Relaxed structures: Cu10Sn3 with Au on 2 of 20 Cu sites and Ga on 2 of 6 Sn sites

The cell and atoms relaxed within their starting symmetry. The learned potential PET-MAD chose the sites of any additives.

The crystal (Au2Cu18Ga2Sn4), relaxed in r2SCAN:
26
Lattice="7.2856 -0.0155 0.0002 -3.6561 6.3458 -0.0002 0.0003 0 7.8052" pbc="T T T"
Au 7.271 -0.01 0.174
Cu 4.758 3.989 0.54
Cu 0.009 4.218 0.51
Cu 4.739 0.181 0.552
Cu 1.398 2.199 0.556
Ga -1.082 2.156 1.806
Cu 3.654 2.167 1.805
Ga 2.336 4.358 1.806
Sn -1.311 6.23 1.806
Cu 4.741 0.181 3.058
Cu 1.397 2.201 3.053
Cu 4.756 3.99 3.071
Cu 0.008 4.219 3.102
Au 7.273 -0.008 3.447
Cu 3.623 2.082 4.337
Cu -1.104 2.269 4.361
Cu 2.241 4.241 4.368
Cu -1.142 6.121 4.443
Sn 5.025 0.124 5.708
Sn 1.255 1.889 5.708
Cu 0.013 4.195 5.709
Sn 4.65 4.229 5.708
Cu 2.242 4.241 7.048
Cu -1.144 6.121 6.975
Cu 3.624 2.082 7.078
Cu -1.102 2.267 7.056
